Relaxed crystal structures

Nb4W2Mo3 (P-3m1), relaxed in r2SCAN:
{"group": "P-3m1", "cell": {"a": 4.54, "c": 8.379}, "sites": [["Nb", "2c", 0, 0, 0.3306], ["Nb", "2d", "1/3", "2/3", 0.1104], ["W", "2d", "1/3", "2/3", 0.7725], ["Mo", "1a", 0, 0, 0], ["Mo", "2d", "1/3", "2/3", 0.4503]]}

Nb4W2Mo3 (I4/mmm), relaxed in r2SCAN:
{"group": "I4/mmm", "cell": {"a": 3.213, "c": 28.977}, "sites": [["Mo", "2a", 0, 0, 0], ["Nb", "4e", 0, 0, 0.4444], ["Mo", "4e", 0, 0, 0.1116], ["Nb", "4e", 0, 0, 0.3337], ["W", "4e", 0, 0, 0.2239]]}

TaW4Mo4 (I4/mmm), relaxed in r2SCAN:
{"group": "I4/mmm", "cell": {"a": 9.523, "c": 3.173}, "sites": [["Ta", "2a", 0, 0, 0], ["W", "8i", 0.3337, 0, 0], ["Mo", "8h", 0.331, 0.331, 0]]}

Nb3W2Mo4 (P-3m1), relaxed in r2SCAN:
{"group": "P-3m1", "cell": {"a": 4.514, "c": 8.339}, "sites": [["Nb", "1a", 0, 0, 0], ["Nb", "2d", "1/3", "2/3", 0.439], ["W", "2d", "1/3", "2/3", 0.7817], ["Mo", "2c", 0, 0, 0.3331], ["Mo", "2d", "1/3", "2/3", 0.1105]]}

Nb3W2Mo4 (I4/mmm), relaxed in r2SCAN:
{"group": "I4/mmm", "cell": {"a": 3.196, "c": 28.874}, "sites": [["Nb", "2a", 0, 0, 0], ["Mo", "4e", 0, 0, 0.4436], ["Nb", "4e", 0, 0, 0.1118], ["Mo", "4e", 0, 0, 0.3308], ["W", "4e", 0, 0, 0.2221]]}

V4W3Mo4 (C2/m), relaxed in r2SCAN:
{"group": "C2/m", "cell": {"a": 27.784, "b": 4.354, "c": 2.701, "beta": 93.78}, "sites": [["V", "4i", 0.1819, 0, 0.4601], ["V", "4i", 0.4556, 0, 0.6334], ["W", "2a", 0, 0, 0], ["W", "4i", 0.3637, 0, 0.914], ["Mo", "4i", 0.0909, 0, 0.7262], ["Mo", "4i", 0.2729, 0, 0.1802]]}

W7Mo5 (Cmmm), relaxed in r2SCAN:
{"group": "Cmmm", "cell": {"a": 6.323, "b": 18.975, "c": 3.16}, "sites": [["W", "2a", 0, 0, 0], ["W", "4i", 0, 0.1667, 0], ["W", "8q", 0.2493, 0.4165, 0.5], ["Mo", "2b", 0.5, 0, 0], ["Mo", "4f", 0.25, 0.25, 0.5], ["Mo", "4i", 0, 0.3329, 0]]}
